Relaxed crystal structures

NiMnSb2O6 (C2/c), relaxed in r2SCAN+U:
{"group": "C2/c", "cell": {"a": 9.53, "b": 5.476, "c": 9.496, "beta": 106.8}, "sites": [["Sb", "8f", 0.1395, 0.1809, 0.636], ["Ni", "4e", 0, 0.2537, 0.25], ["Mn", "4c", 0.25, 0.25, 0], ["O", "8f", 0.093, 0.1842, 0.0848], ["O", "8f", 0.1512, 0.0405, 0.8402], ["O", "8f", 0.1671, 0.4665, 0.3804]]}

Bi2MnScO6 (C2/c), relaxed in r2SCAN+U:
{"group": "C2/c", "cell": {"a": 9.613, "b": 5.8, "c": 9.829, "beta": 107.38}, "sites": [["Bi", "8f", 0.1349, 0.213, 0.6241], ["Mn", "4c", 0.25, 0.25, 0], ["Sc", "4e", 0, 0.2213, 0.25], ["O", "8f", 0.094, 0.1651, 0.0846], ["O", "8f", 0.1516, 0.065, 0.8379], ["O", "8f", 0.1565, 0.4241, 0.3792]]}

Bi2MnPdO6 (C2/c), relaxed in r2SCAN+U:
{"group": "C2/c", "cell": {"a": 9.743, "b": 5.441, "c": 9.846, "beta": 106.47}, "sites": [["Bi", "8f", 0.1333, 0.2298, 0.6197], ["Pd", "4e", 0, 0.2295, 0.25], ["Mn", "4c", 0.25, 0.25, 0], ["O", "8f", 0.0892, 0.1835, 0.0717], ["O", "8f", 0.1646, 0.0488, 0.8372], ["O", "8f", 0.1698, 0.4508, 0.4003]]}

Bi2CdMnO6 (C2/c), relaxed in r2SCAN+U:
{"group": "C2/c", "cell": {"a": 9.926, "b": 5.478, "c": 9.896, "beta": 105.89}, "sites": [["Bi", "8f", 0.1353, 0.2202, 0.6208], ["Cd", "4e", 0, 0.2546, 0.25], ["Mn", "4c", 0.25, 0.25, 0], ["O", "8f", 0.0914, 0.1776, 0.0671], ["O", "8f", 0.1701, 0.0553, 0.8355], ["O", "8f", 0.1734, 0.4536, 0.4057]]}

Bi2NiTcO6 (C2/c), relaxed in r2SCAN+U:
{"group": "C2/c", "cell": {"a": 9.627, "b": 5.577, "c": 9.861, "beta": 108.04}, "sites": [["Bi", "8f", 0.1328, 0.2151, 0.6261], ["Ni", "4e", 0, 0.2333, 0.25], ["Tc", "4c", 0.25, 0.25, 0], ["O", "8f", 0.0846, 0.1823, 0.0802], ["O", "8f", 0.1518, 0.0386, 0.834], ["O", "8f", 0.163, 0.4542, 0.3838]]}

NiTcSb2O6 (C2/c), relaxed in r2SCAN+U:
{"group": "C2/c", "cell": {"a": 9.632, "b": 5.617, "c": 9.813, "beta": 106.96}, "sites": [["Sb", "8f", 0.1383, 0.1768, 0.6381], ["Ni", "4e", 0, 0.2494, 0.25], ["Tc", "4c", 0.25, 0.25, 0], ["O", "8f", 0.0872, 0.1747, 0.0849], ["O", "8f", 0.1494, 0.041, 0.8336], ["O", "8f", 0.1686, 0.4597, 0.3752]]}
